Relaxed point defects in Ta2N3 (Pnma)

Each is one defect in a periodic cell, named by the atoms that it adds and removes. Nearby atoms may have rearranged, and its site needn't be the most stable one. Unless it was free, the lattice is the bulk crystal's, which may come from another functional.

F in place of one N atom (FN47Ta32), relaxed in PBEsol:
80
Lattice="0 5.9449 8.0876 0 5.9449 -8.0876 -8.1632 -5.9449 0" pbc="T T T"
N -1.008 5.194 -7.673
F -5.749 0.743 -6.567
Ta -0.007 6.688 -6.456
N -1.791 3.722 -5.66
Ta -3.945 3.705 -5.568
N -7.724 -0.72 -5.055
N -7.724 2.206 -5.055
N -5.108 2.194 -4.506
Ta -1.573 2.239 -4.069
Ta -1.595 5.194 -4.075
Ta -6.554 3.709 -3.887
Ta -6.541 0.743 -3.805
N -3.097 3.723 -3.659
N -3.101 6.688 -3.676
N -3.055 0.743 -3.618
N -0.387 3.718 -3.027
N -0.403 6.688 -3.021
Ta -4.244 -0.74 -2.574
Ta -4.244 2.226 -2.574
Ta -4.243 5.21 -2.581
N -6.356 -0.747 -2.328
N -6.356 2.233 -2.328
N -6.351 5.199 -2.332
N -2.277 2.24 -1.64
N -2.287 5.202 -1.629
N -2.287 8.174 -1.629
Ta -0.185 2.217 -1.489
Ta -0.2 5.204 -1.499
Ta -0.2 8.172 -1.499
N -4.449 -2.222 -1.042
N -4.434 0.743 -1.031
N -4.449 3.709 -1.042
N -4.446 6.688 -1.021
N -7.219 -2.226 -0.398
N -7.218 0.743 -0.397
N -7.219 3.712 -0.398
Ta -5.644 -3.647 -0.11
Ta -2.513 0.743 -0.079
Ta -5.644 5.133 -0.11
Ta -5.68 -0.735 -0.039
Ta -5.68 2.221 -0.039
Ta -2.499 3.718 -0.026
Ta -2.5 6.688 -0.04
Ta -2.499 9.658 -0.026
N -1.008 2.237 0.415
N -0.995 5.2 0.422
N -0.995 8.176 0.422
N -3.711 -0.752 0.996
N -3.711 2.238 0.996
N -3.721 5.225 1.008
N -3.721 8.151 1.008
N -5.849 -2.256 1.504
Ta -7.965 -2.22 1.537
Ta -7.969 0.743 1.545
N -5.855 0.743 1.513
Ta -7.965 3.706 1.537
N -5.849 3.742 1.504
N -1.84 0.743 2.415
N -1.791 3.709 2.428
N -1.779 6.688 2.44
Ta -3.977 0.743 2.499
Ta -3.945 3.726 2.52
Ta -3.833 6.688 2.588
N -7.744 -0.746 3.046
N -7.744 2.233 3.046
N -5.114 -0.749 3.595
N -5.114 2.235 3.595
N -5.108 5.237 3.581
Ta -1.595 2.237 4.012
Ta -1.573 5.192 4.019
Ta -6.55 0.743 4.208
Ta -6.554 3.722 4.2
N -3.097 3.708 4.428
N -0.387 3.713 5.061
N -0.373 6.688 5.064
Ta -4.243 2.221 5.507
N -6.351 2.232 5.755
N -2.277 5.191 6.447
Ta -0.185 5.214 6.598
N -7.191 0.743 7.814
